Relaxed structures from a DFT study of an adlayer of NH on Mo(321)

They can include metastable forms and reference structures, such as a clean host or a free molecule. Learned potentials proposed many of the starting structures, and made any amorphous part.

A slab (H18Mo66N18), relaxed in rev-vdW-DF2 with the first 30 atoms held:
102
Lattice="9.9571 0 0 -1.9914 11.1768 0 0 0 25" pbc="T T F"
Mo 0 0 6
Mo 7.966 1.863 6
Mo 5.974 3.726 6
Mo 3.983 5.588 6
Mo 1.991 7.451 6
Mo 0 9.314 6
Mo 2.987 0.532 6.841
Mo 0.996 2.395 6.841
Mo 8.961 4.258 6.841
Mo 6.97 6.121 6.841
Mo 4.978 7.983 6.841
Mo 2.987 9.846 6.841
Mo 5.974 1.065 7.683
Mo 3.983 2.927 7.683
Mo 1.991 4.79 7.683
Mo 0 6.653 7.683
Mo 7.966 8.516 7.683
Mo 5.974 10.379 7.683
Mo 8.961 1.597 8.525
Mo 6.97 3.46 8.525
Mo 4.978 5.322 8.525
Mo 2.987 7.185 8.525
Mo 0.996 9.048 8.525
Mo -0.996 10.911 8.525
Mo 3.983 0.266 9.366
Mo 1.991 2.129 9.366
Mo 0 3.992 9.366
Mo 7.966 5.854 9.366
Mo 5.974 7.717 9.366
Mo 3.983 9.58 9.366
Mo 6.941 0.795 10.196
Mo 4.949 2.658 10.196
Mo 2.957 4.52 10.196
Mo 0.967 6.384 10.197
Mo -1.025 8.246 10.197
Mo 6.941 10.109 10.197
Mo -0.018 1.311 11.013
Mo 7.949 3.174 11.016
Mo 5.956 5.036 11.013
Mo 3.966 6.9 11.016
Mo 1.973 8.762 11.013
Mo -0.017 10.626 11.016
Mo 5.054 0.008 11.915
Mo 3.06 1.869 11.917
Mo 1.07 3.733 11.917
Mo -0.923 5.595 11.919
Mo 7.045 7.459 11.917
Mo 5.053 9.32 11.918
Mo 8.018 0.456 12.811
Mo 6.025 2.317 12.811
Mo 4.035 4.181 12.811
Mo 2.043 6.043 12.812
Mo 0.053 7.908 12.812
Mo 8.018 9.768 12.812
Mo 0.992 1.129 13.474
Mo 8.964 2.986 13.476
Mo 6.965 4.853 13.475
Mo 4.981 6.712 13.477
Mo 2.983 8.581 13.474
Mo 1.001 10.438 13.476
N 7.445 1.835 14.233
N 5.451 3.692 14.232
N 3.463 5.561 14.233
N 1.471 7.42 14.233
N -0.517 9.289 14.233
N 7.444 11.146 14.233
Mo 3.565 1.819 14.96
Mo 1.568 3.682 14.961
Mo -0.422 5.54 14.961
Mo 7.54 7.405 14.961
Mo 5.554 9.267 14.96
Mo 3.562 11.135 14.961
H 7.281 1.802 15.245
H 5.294 3.657 15.245
H 3.298 5.524 15.245
H 1.313 7.383 15.245
H -0.683 9.252 15.245
H 7.283 11.111 15.245
N 1.506 1.642 15.338
N -0.486 3.504 15.344
N 7.477 5.365 15.34
N 5.485 7.231 15.345
N 3.495 9.095 15.338
N 1.507 10.959 15.343
N 5.188 1.492 16.107
N 3.187 3.346 16.111
N 1.202 5.217 16.105
N -0.796 7.071 16.108
N 7.178 8.941 16.105
N 5.18 10.796 16.111
H 1.169 1.298 16.245
H 9.129 3.155 16.248
H 7.136 5.02 16.245
H 5.142 6.883 16.248
H 3.156 8.751 16.244
H 1.166 10.613 16.248
H 7.595 0.061 16.935
H 5.595 1.919 16.947
H 3.609 3.789 16.936
H 1.611 5.647 16.943
H -0.373 7.515 16.932
H 7.589 9.372 16.941

A slab (H24Mo66N24), relaxed in rev-vdW-DF2 with the first 30 atoms held:
114
Lattice="9.9571 0 0 -1.9914 11.1768 0 0 0 25" pbc="T T F"
Mo 0 0 6
Mo 7.966 1.863 6
Mo 5.974 3.726 6
Mo 3.983 5.588 6
Mo 1.991 7.451 6
Mo 0 9.314 6
Mo 2.987 0.532 6.841
Mo 0.996 2.395 6.841
Mo 8.961 4.258 6.841
Mo 6.97 6.121 6.841
Mo 4.978 7.983 6.841
Mo 2.987 9.846 6.841
Mo 5.974 1.065 7.683
Mo 3.983 2.927 7.683
Mo 1.991 4.79 7.683
Mo 0 6.653 7.683
Mo 7.966 8.516 7.683
Mo 5.974 10.379 7.683
Mo 8.961 1.597 8.525
Mo 6.97 3.46 8.525
Mo 4.978 5.322 8.525
Mo 2.987 7.185 8.525
Mo 0.996 9.048 8.525
Mo -0.996 10.911 8.525
Mo 3.983 0.266 9.366
Mo 1.991 2.129 9.366
Mo 0 3.992 9.366
Mo 7.966 5.854 9.366
Mo 5.974 7.717 9.366
Mo 3.983 9.58 9.366
Mo 6.951 0.806 10.2
Mo 4.957 2.669 10.193
Mo 2.967 4.536 10.199
Mo 0.976 6.394 10.2
Mo -1.017 8.257 10.193
Mo 6.949 10.124 10.199
Mo 0.01 1.315 11.029
Mo 7.975 3.165 11.021
Mo 5.985 5.037 11.005
Mo 3.993 6.903 11.029
Mo 2.001 8.753 11.021
Mo 0.011 10.625 11.005
Mo 3.068 1.839 11.881
Mo 1.072 3.698 11.886
Mo -0.916 5.555 11.86
Mo 7.051 7.428 11.881
Mo 5.054 9.287 11.886
Mo 3.067 11.144 11.86
Mo 7.939 0.453 12.794
Mo 5.939 2.316 12.798
Mo 3.984 4.188 12.778
Mo 1.964 6.042 12.793
Mo -0.035 7.904 12.797
Mo 7.967 9.777 12.778
Mo 1.003 1.176 13.537
Mo 8.934 3.012 13.544
Mo 6.985 4.885 13.462
Mo 4.986 6.764 13.537
Mo 2.961 8.6 13.544
Mo 1.011 10.473 13.462
N 9.101 1.163 14.314
N 7.057 3.057 14.321
N 5.155 4.91 14.291
N 3.126 6.751 14.313
N 1.083 8.645 14.321
N -0.819 10.499 14.29
N 6.973 0.073 14.623
N 4.955 1.764 14.602
N 3.066 3.825 14.631
N 0.999 5.66 14.623
N -1.019 7.352 14.6
N 7.05 9.416 14.631
H 7.404 0.717 15.302
H 8.988 0.938 15.313
H 5.382 2.423 15.278
H 6.927 2.879 15.328
H 3.393 4.568 15.261
H 5.048 4.627 15.275
H 1.43 6.304 15.302
H 3.013 6.525 15.312
H -0.593 8.012 15.277
H 0.953 8.467 15.328
H -0.926 10.215 15.274
H 7.376 10.159 15.261
Mo 1.201 3.691 15.484
N 7.282 5.521 15.473
Mo 5.184 9.279 15.482
N 1.308 11.11 15.473
N 1.253 1.64 15.63
Mo 3.196 2 15.576
N 9.138 3.497 15.622
Mo -0.701 5.506 15.634
N 5.235 7.228 15.63
Mo 7.178 7.588 15.574
N 3.163 9.084 15.623
Mo 3.283 11.093 15.635
H 6.73 4.998 16.161
H 0.755 10.587 16.161
H 0.735 1.058 16.301
H 8.667 2.89 16.305
H 4.718 6.647 16.302
H 2.692 8.477 16.305
N 1.408 4.326 17.124
N 5.393 9.915 17.122
N 3.543 2.576 17.225
N -0.54 6.209 17.249
N 7.525 8.165 17.223
N 5.433 0.618 17.25
H 4.928 1.24 17.898
H 3.058 3.159 17.922
H 1.017 4.824 17.932
H -1.046 6.832 17.896
H 7.037 8.75 17.916
H 5 10.414 17.93
